Relaxed structures from a DFT study of interstitial Li at the 90° Shockley partial in Ge (Fd-3m)

They can include metastable forms and reference structures, such as a clean host or a free molecule. Learned potentials proposed many of the starting structures, and made any amorphous part.

The defect in the dipole's cell (Ge576Li, charge +1), relaxed in r2SCAN:
577
Lattice="19.6782 -19.7375 0.0104 21.9969 19.7375 -0.0297 0 0 16.0607" pbc="T T T"
Ge 20.508 -16.856 0.013
Ge 22.788 -16.018 0.012
Ge 15.74 -13.563 0.01
Ge 22.697 -13.56 0.008
Ge 18.058 -12.735 0.013
Ge 24.975 -12.694 0.006
Ge 11.01 -10.293 0.015
Ge 18.023 -10.269 0.009
Ge 24.947 -10.252 0.003
Ge 20.345 -9.45 0.007
Ge 20.374 -6.988 0.007
Ge 27.268 -6.996 -0.006
Ge 15.732 -6.159 0.001
Ge 22.698 -6.165 0.003
Ge 29.575 -6.196 0.017
Ge 8.613 -6.142 0.008
Ge 29.611 -3.75 0.025
Ge 15.832 -3.689 0.002
Ge 22.801 -3.704 0.004
Ge 3.83 -2.877 0.019
Ge 18.205 -2.879 0.001
Ge 25.133 -2.881 -0.006
Ge 18.518 -0.426 0.008
Ge 1.13 0.415 0.03
Ge 35.533 2.819 -0.001
Ge 7.673 2.917 -0.006
Ge 21.147 2.87 0.001
Ge 14.357 3.02 0.015
Ge 30.625 3.589 0.033
Ge 23.494 3.705 -0.004
Ge 37.834 3.709 -0.006
Ge 16.659 3.766 0.002
Ge 30.655 6.092 0.01
Ge 16.72 6.202 0.005
Ge 23.606 6.166 -0.002
Ge 33.003 6.939 -0.014
Ge 19.024 7.008 -0.002
Ge 25.948 6.977 -0.002
Ge 25.982 9.447 -0.003
Ge 12.159 9.456 -0.015
Ge 19.046 9.456 0
Ge 14.458 10.254 0.022
Ge 21.349 10.283 -0.008
Ge 28.315 10.263 0.007
Ge 21.315 12.74 -0.01
Ge 28.29 12.741 -0.006
Ge 16.721 13.506 -0.017
Ge 23.619 13.565 -0.012
Ge 23.524 16.025 -0.014
Ge 18.897 16.834 -0.017
Ge 3.495 -0.413 0.081
Ge 7.95 0.45 0.071
Ge 14.434 12.686 0.055
Ge 31.92 -2.988 0.151
Ge 13.924 0.643 0.274
Ge 32.488 -0.648 0.677
Ge 11.604 0.65 1.303
Ge 34.796 -0.633 1.719
Ge 11.043 3.002 1.84
Ge 12.199 -6.08 1.942
Ge 12.233 -3.575 1.874
Ge 24.332 0.403 1.931
Ge 8.716 7.066 1.936
Ge 17.054 -16.854 2.018
Ge 19.346 -16.014 2.022
Ge 19.238 -13.557 2.017
Ge 26.125 -13.528 1.998
Ge 14.511 -12.792 2.017
Ge 21.54 -12.732 2.014
Ge 14.504 -10.295 2.009
Ge 21.504 -10.275 2.011
Ge 28.377 -10.251 1.981
Ge 16.843 -9.462 2.018
Ge 30.691 -9.5 2
Ge 9.841 -9.433 2.023
Ge 23.807 -9.441 2.012
Ge 30.685 -7.082 2.005
Ge 16.875 -6.983 2.021
Ge 23.832 -6.99 2.01
Ge 9.845 -6.923 2.011
Ge 19.22 -6.171 2.016
Ge 26.143 -6.173 2.002
Ge 5.034 -3.687 2.033
Ge 19.324 -3.703 2.02
Ge 26.232 -3.72 2.003
Ge 35.225 -3.021 2.007
Ge 21.673 -2.877 2.008
Ge 28.544 -2.917 2.04
Ge 7.356 -2.826 2.042
Ge 14.678 -2.816 1.986
Ge 28.81 -0.454 1.954
Ge 21.959 -0.422 1.988
Ge 17.489 0.425 2.037
Ge 39.372 0.419 1.984
Ge 4.266 2.886 2.013
Ge 17.716 2.882 2.015
Ge 24.644 2.857 1.993
Ge 34.183 3.536 1.994
Ge 20.037 3.707 2.009
Ge 27.034 3.658 1.955
Ge 6.51 3.768 1.979
Ge 13.271 3.898 1.997
Ge 27.128 6.14 1.996
Ge 34.166 6.057 1.988
Ge 20.143 6.164 2.006
Ge 13.299 6.303 2.01
Ge 29.492 6.929 2.03
Ge 15.608 7.035 2.013
Ge 22.462 6.997 2.003
Ge 29.509 9.434 2.012
Ge 15.611 9.462 2.025
Ge 22.498 9.459 2.003
Ge 17.903 10.281 2.008
Ge 24.819 10.282 2.001
Ge 17.866 12.724 2.005
Ge 24.795 12.749 1.999
Ge 20.153 13.555 1.999
Ge 27.115 13.582 2.001
Ge 20.054 16.005 1.99
Ge 22.332 16.846 1.991
Ge 22.02 19.309 2.001
Ge 32.971 -6.285 2.102
Ge 15.175 -0.384 2.084
Ge 4.67 0.435 2.087
Ge 31.726 2.753 2.099
Ge 32.96 -3.861 2.155
Ge 7.084 -0.355 2.196
Ge 31.103 0.35 2.41
Ge 11.74 -0.356 3.607
Ge 35.766 0.348 3.82
Ge 11.13 -2.764 3.909
Ge 38.181 -0.44 3.933
Ge 27.647 0.374 3.924
Ge 9.887 3.854 3.861
Ge 9.873 6.277 3.92
Ge 20.516 -16.851 4.03
Ge 22.794 -16.01 4.031
Ge 15.733 -13.581 4.018
Ge 22.692 -13.56 4.022
Ge 18.053 -12.749 4.022
Ge 24.979 -12.73 4.016
Ge 11.01 -10.295 4.026
Ge 18.023 -10.283 4.02
Ge 24.939 -10.287 4.014
Ge 20.345 -9.461 4.018
Ge 27.231 -9.47 3.997
Ge 13.339 -9.425 4.008
Ge 20.375 -7 4.018
Ge 27.232 -7.043 4.008
Ge 13.352 -6.92 3.985
Ge 29.545 -6.321 4.011
Ge 22.695 -6.17 4.016
Ge 8.683 -6.053 4.03
Ge 15.714 -6.129 4.026
Ge 29.574 -3.916 4.015
Ge 36.338 -3.774 4.041
Ge 22.794 -3.713 4.012
Ge 15.787 -3.648 4.034
Ge 8.67 -3.532 4.023
Ge 3.8 -2.887 4.03
Ge 18.181 -2.864 4.028
Ge 25.117 -2.89 4.004
Ge 3.477 -0.423 4.036
Ge 25.329 -0.432 3.983
Ge 1.151 0.424 4.009
Ge 20.867 0.416 4.031
Ge 28.135 2.833 4.005
Ge 35.504 2.82 3.965
Ge 14.292 2.909 3.981
Ge 21.159 2.871 4.014
Ge 7.622 3.016 4.013
Ge 16.604 3.712 4.017
Ge 23.507 3.703 4.001
Ge 37.823 3.688 3.986
Ge 16.697 6.166 4.019
Ge 23.617 6.17 4.005
Ge 33.009 6.933 4.006
Ge 19.006 6.985 4.012
Ge 25.961 6.984 4.001
Ge 12.16 7.071 4.014
Ge 19.036 9.436 4.01
Ge 12.153 9.489 4.021
Ge 26.001 9.465 4.003
Ge 14.466 10.243 4.04
Ge 21.338 10.271 4.011
Ge 28.34 10.299 4.011
Ge 21.306 12.728 4.007
Ge 28.338 12.796 4.004
Ge 16.72 13.522 4.023
Ge 23.608 13.554 4.004
Ge 23.504 16.011 3.998
Ge 18.904 16.846 3.997
Ge 18.495 -0.41 4.085
Ge 14.034 0.447 4.063
Ge 30.635 3.611 4.119
Ge 30.648 6.111 4.079
Ge 14.451 12.664 4.074
Ge 31.802 -3.021 4.182
Ge 8.05 0.628 4.299
Ge 31.242 -0.663 4.714
Ge 10.359 0.64 5.341
Ge 28.877 -0.724 5.731
Ge 34.905 -0.455 5.947
Ge 39.353 0.409 5.94
Ge 10.921 2.982 5.87
Ge 17.024 -16.865 6.031
Ge 19.326 -16.028 6.035
Ge 19.226 -13.568 6.034
Ge 26.123 -13.512 6.038
Ge 14.564 -12.735 6.027
Ge 21.531 -12.744 6.032
Ge 14.531 -10.258 6.013
Ge 21.492 -10.287 6.03
Ge 28.385 -10.261 6
Ge 23.795 -9.463 6.022
Ge 30.685 -9.466 6.037
Ge 9.84 -9.439 6.036
Ge 16.864 -9.445 6.025
Ge 16.89 -6.976 6.022
Ge 23.811 -7.016 6.024
Ge 30.681 -7.045 6.046
Ge 9.844 -6.934 6.033
Ge 19.232 -6.168 6.024
Ge 26.117 -6.216 6.017
Ge 12.193 -6.089 6.009
Ge 26.162 -3.781 6.02
Ge 5.016 -3.709 6.027
Ge 19.337 -3.707 6.023
Ge 12.22 -3.586 5.984
Ge 28.481 -3.092 6.015
Ge 21.684 -2.877 6.022
Ge 35.174 -2.925 6.027
Ge 7.318 -2.822 6.019
Ge 21.972 -0.425 6.033
Ge 24.304 0.423 6.011
Li 29.654 1.74 6.028
Ge 4.272 2.899 6.027
Ge 17.702 2.874 6.028
Ge 24.621 2.873 6.021
Ge 13.231 3.743 5.997
Ge 20.033 3.699 6.019
Ge 26.993 3.695 6.022
Ge 34.381 3.687 6.024
Ge 6.521 3.792 6.042
Ge 13.266 6.188 6.006
Ge 20.14 6.161 6.019
Ge 27.109 6.167 6.021
Ge 34.238 6.16 6.014
Ge 8.732 7.045 5.955
Ge 15.573 6.99 6.028
Ge 22.464 6.986 6.015
Ge 15.594 9.429 6.045
Ge 22.497 9.448 6.015
Ge 29.498 9.462 6.029
Ge 17.895 10.247 6.019
Ge 24.819 10.267 6.013
Ge 17.87 12.69 6.016
Ge 24.789 12.735 6.009
Ge 20.149 13.555 6.013
Ge 27.107 13.562 6.01
Ge 20.06 16.013 6.009
Ge 22.341 16.851 6.007
Ge 22.041 19.318 5.98
Ge 32.979 -6.272 6.087
Ge 32.958 -3.849 6.144
Ge 14.632 -2.814 6.067
Ge 6.804 -0.384 6.128
Ge 4.501 0.432 6.067
Ge 17.318 0.43 6.095
Ge 32.062 2.84 6.144
Ge 29.461 6.974 6.054
Ge 14.892 -0.346 6.202
Ge 32.625 0.387 6.434
Ge 10.228 -0.389 7.619
Ge 10.851 -2.801 7.916
Ge 27.913 0.322 7.872
Ge 36.045 0.378 7.925
Ge 9.889 3.841 7.911
Ge 20.507 -16.856 8.045
Ge 22.788 -16.018 8.043
Ge 15.741 -13.562 8.043
Ge 22.696 -13.56 8.039
Ge 18.059 -12.735 8.043
Ge 24.975 -12.695 8.037
Ge 11.01 -10.289 8.046
Ge 18.023 -10.268 8.04
Ge 24.947 -10.253 8.033
Ge 13.348 -9.452 8.024
Ge 20.345 -9.451 8.037
Ge 27.249 -9.437 8.008
Ge 13.378 -6.963 8
Ge 20.372 -6.989 8.038
Ge 27.267 -6.998 8.026
Ge 15.733 -6.159 8.032
Ge 22.697 -6.168 8.034
Ge 8.613 -6.142 8.039
Ge 36.326 -3.797 8.011
Ge 8.529 -3.666 8.028
Ge 15.832 -3.689 8.032
Ge 22.796 -3.707 8.035
Ge 3.83 -2.877 8.05
Ge 18.204 -2.879 8.032
Ge 25.128 -2.888 8.03
Ge 18.516 -0.426 8.04
Ge 25.486 -0.442 7.958
Ge 38.349 -0.438 7.984
Ge 20.85 0.418 8.021
Ge 28.173 2.827 8.024
Ge 35.543 2.817 8.047
Ge 7.673 2.918 8.025
Ge 21.146 2.87 8.031
Ge 14.357 3.02 8.046
Ge 23.492 3.706 8.03
Ge 37.841 3.71 8.027
Ge 16.659 3.766 8.033
Ge 30.651 6.109 8.043
Ge 16.72 6.202 8.036
Ge 23.605 6.167 8.029
Ge 9.865 6.263 7.965
Ge 33.005 6.942 8.023
Ge 12.164 7.035 8.008
Ge 19.024 7.008 8.028
Ge 25.946 6.978 8.032
Ge 25.982 9.448 8.027
Ge 12.159 9.456 8.017
Ge 19.046 9.455 8.031
Ge 21.349 10.283 8.023
Ge 28.315 10.264 8.04
Ge 21.315 12.739 8.02
Ge 28.29 12.742 8.025
Ge 16.721 13.506 8.014
Ge 23.619 13.565 8.018
Ge 23.524 16.025 8.016
Ge 18.898 16.833 8.014
Ge 29.576 -6.204 8.05
Ge 29.62 -3.759 8.072
Ge 3.496 -0.413 8.111
Ge 1.13 0.415 8.061
Ge 7.95 0.45 8.101
Ge 30.635 3.606 8.089
Ge 14.458 10.254 8.053
Ge 14.434 12.686 8.087
Ge 31.926 -2.986 8.182
Ge 13.924 0.643 8.304
Ge 32.489 -0.645 8.715
Ge 11.604 0.65 9.334
Ge 34.799 -0.632 9.755
Ge 12.233 -3.576 9.905
Ge 11.043 3.002 9.871
Ge 19.238 -13.557 10.048
Ge 26.125 -13.528 10.028
Ge 14.511 -12.792 10.049
Ge 21.54 -12.732 10.045
Ge 14.504 -10.295 10.041
Ge 21.504 -10.275 10.042
Ge 28.377 -10.25 10.013
Ge 16.843 -9.463 10.049
Ge 30.691 -9.499 10.033
Ge 23.807 -9.441 10.042
Ge 30.685 -7.081 10.042
Ge 23.832 -6.99 10.041
Ge 9.845 -6.923 10.042
Ge 19.22 -6.171 10.048
Ge 26.142 -6.174 10.034
Ge 12.199 -6.081 9.973
Ge 26.233 -3.721 10.039
Ge 35.224 -3.021 10.039
Ge 21.672 -2.878 10.041
Ge 14.677 -2.816 10.017
Ge 28.811 -0.457 10
Ge 21.957 -0.423 10.021
Ge 24.33 0.404 9.976
Ge 39.371 0.419 10.016
Ge 4.266 2.886 10.044
Ge 17.715 2.881 10.045
Ge 24.642 2.857 10.026
Ge 34.181 3.536 10.033
Ge 20.037 3.707 10.041
Ge 6.51 3.768 10.009
Ge 13.271 3.898 10.027
Ge 27.128 6.14 10.028
Ge 34.165 6.057 10.025
Ge 20.143 6.164 10.037
Ge 13.299 6.303 10.04
Ge 15.608 7.035 10.044
Ge 22.462 6.997 10.036
Ge 8.716 7.066 9.967
Ge 29.509 9.432 10.045
Ge 22.498 9.458 10.034
Ge 17.903 10.281 10.038
Ge 24.819 10.282 10.032
Ge 17.866 12.724 10.036
Ge 24.795 12.748 10.03
Ge 20.153 13.555 10.029
Ge 27.115 13.582 10.033
Ge 20.053 16.005 10.021
Ge 22.331 16.846 10.022
Ge 22.019 19.308 10.031
Ge 17.054 -16.854 10.054
Ge 19.347 -16.014 10.054
Ge 9.84 -9.434 10.056
Ge 16.874 -6.983 10.052
Ge 32.97 -6.283 10.132
Ge 5.034 -3.687 10.064
Ge 19.323 -3.704 10.051
Ge 28.545 -2.919 10.078
Ge 7.356 -2.826 10.073
Ge 15.176 -0.384 10.115
Ge 4.67 0.435 10.117
Ge 17.489 0.425 10.069
Ge 27.031 3.658 10.06
Ge 29.492 6.926 10.073
Ge 15.611 9.462 10.055
Ge 32.959 -3.859 10.192
Ge 7.085 -0.355 10.226
Ge 31.723 2.755 10.155
Ge 31.105 0.349 10.448
Ge 11.74 -0.356 11.637
Ge 11.13 -2.764 11.94
Ge 35.764 0.352 11.858
Ge 9.887 3.854 11.891
Ge 24.979 -12.729 12.046
Ge 24.939 -10.286 12.045
Ge 20.345 -9.461 12.049
Ge 27.231 -9.469 12.028
Ge 13.337 -9.427 12.039
Ge 20.375 -6.999 12.049
Ge 27.233 -7.042 12.04
Ge 13.351 -6.922 12.015
Ge 29.543 -6.311 12.044
Ge 22.695 -6.169 12.047
Ge 22.797 -3.712 12.044
Ge 25.119 -2.888 12.04
Ge 25.346 -0.432 12.018
Ge 38.178 -0.439 11.965
Ge 1.15 0.424 12.04
Ge 27.659 0.378 11.973
Ge 35.494 2.823 12.012
Ge 14.292 2.909 12.011
Ge 21.16 2.871 12.045
Ge 7.622 3.016 12.044
Ge 16.604 3.713 12.048
Ge 23.508 3.701 12.038
Ge 37.815 3.686 12.019
Ge 16.697 6.166 12.05
Ge 23.619 6.168 12.036
Ge 9.873 6.277 11.951
Ge 33.002 6.927 12.043
Ge 19.006 6.985 12.042
Ge 25.963 6.983 12.035
Ge 12.16 7.071 12.045
Ge 19.036 9.436 12.041
Ge 26.001 9.464 12.034
Ge 21.338 10.271 12.042
Ge 28.34 10.297 12.044
Ge 21.306 12.728 12.038
Ge 28.338 12.794 12.034
Ge 23.608 13.554 12.035
Ge 23.504 16.011 12.029
Ge 18.903 16.847 12.028
Ge 20.517 -16.851 12.061
Ge 22.794 -16.01 12.061
Ge 15.731 -13.583 12.051
Ge 22.692 -13.56 12.053
Ge 18.052 -12.75 12.053
Ge 11.009 -10.3 12.058
Ge 18.023 -10.283 12.051
Ge 8.683 -6.054 12.06
Ge 15.714 -6.13 12.057
Ge 29.572 -3.906 12.06
Ge 36.337 -3.773 12.074
Ge 15.787 -3.648 12.064
Ge 8.67 -3.532 12.053
Ge 3.8 -2.887 12.06
Ge 18.181 -2.864 12.06
Ge 3.477 -0.423 12.066
Ge 18.497 -0.411 12.116
Ge 14.033 0.447 12.093
Ge 20.869 0.416 12.065
Ge 28.171 2.805 12.079
Ge 30.648 6.083 12.113
Ge 12.153 9.489 12.052
Ge 14.466 10.244 12.071
Ge 14.45 12.666 12.105
Ge 16.719 13.523 12.054
Ge 31.8 -3.008 12.212
Ge 30.612 3.578 12.182
Ge 8.05 0.628 12.33
Ge 31.238 -0.657 12.752
Ge 10.359 0.64 13.371
Ge 28.918 -0.651 13.779
Ge 10.921 2.982 13.9
Ge 14.529 -10.261 14.044
Ge 28.385 -10.26 14.03
Ge 26.12 -6.208 14.048
Ge 12.193 -6.09 14.039
Ge 12.22 -3.587 14.014
Ge 28.482 -3.028 14.039
Ge 7.318 -2.822 14.049
Ge 34.896 -0.454 13.981
Ge 24.314 0.422 14.045
Ge 39.352 0.41 13.971
Ge 13.231 3.743 14.027
Ge 20.033 3.699 14.049
Ge 34.235 6.143 14.044
Ge 13.267 6.188 14.036
Ge 20.14 6.161 14.05
Ge 8.732 7.045 13.986
Ge 22.464 6.986 14.046
Ge 22.498 9.448 14.045
Ge 17.895 10.248 14.049
Ge 24.819 10.267 14.044
Ge 17.87 12.69 14.046
Ge 24.789 12.734 14.039
Ge 20.148 13.556 14.043
Ge 27.107 13.562 14.04
Ge 20.059 16.013 14.039
Ge 22.34 16.851 14.037
Ge 22.04 19.318 14.011
Ge 17.022 -16.864 14.062
Ge 19.324 -16.028 14.066
Ge 19.226 -13.568 14.064
Ge 26.124 -13.511 14.068
Ge 14.557 -12.74 14.057
Ge 21.53 -12.743 14.062
Ge 21.493 -10.286 14.06
Ge 23.796 -9.46 14.052
Ge 30.684 -9.463 14.067
Ge 9.839 -9.441 14.066
Ge 16.862 -9.446 14.055
Ge 16.891 -6.977 14.052
Ge 23.815 -7.013 14.055
Ge 30.679 -7.043 14.075
Ge 9.844 -6.936 14.064
Ge 32.977 -6.269 14.118
Ge 19.232 -6.168 14.055
Ge 26.179 -3.773 14.051
Ge 5.016 -3.709 14.057
Ge 19.339 -3.706 14.054
Ge 21.687 -2.876 14.053
Ge 35.172 -2.922 14.058
Ge 14.632 -2.814 14.097
Ge 21.981 -0.423 14.064
Ge 4.501 0.432 14.097
Ge 17.317 0.43 14.125
Ge 4.272 2.899 14.058
Ge 17.702 2.874 14.058
Ge 24.632 2.874 14.053
Ge 27.003 3.688 14.053
Ge 34.32 3.667 14.055
Ge 6.522 3.792 14.072
Ge 27.111 6.158 14.052
Ge 15.573 6.99 14.058
Ge 29.465 6.966 14.083
Ge 15.594 9.43 14.075
Ge 29.499 9.455 14.059
Ge 32.956 -3.847 14.171
Ge 6.804 -0.384 14.159
Ge 14.892 -0.346 14.233
Ge 31.998 2.799 14.167
Ge 32.617 0.387 14.461
Ge 10.228 -0.389 15.65
Ge 10.851 -2.801 15.946
Ge 27.943 0.339 15.877
Ge 9.889 3.841 15.941
Ge 27.249 -9.436 16.038
Ge 13.378 -6.964 16.03
Ge 36.325 -3.797 16.039
Ge 25.517 -0.437 15.987
Ge 38.346 -0.437 16.014
Ge 20.851 0.418 16.048
Ge 36.044 0.381 15.953
Ge 28.216 2.805 16.008
Ge 9.865 6.263 15.995
Ge 12.164 7.035 16.038
Ge 13.347 -9.452 16.053
Ge 8.528 -3.666 16.058
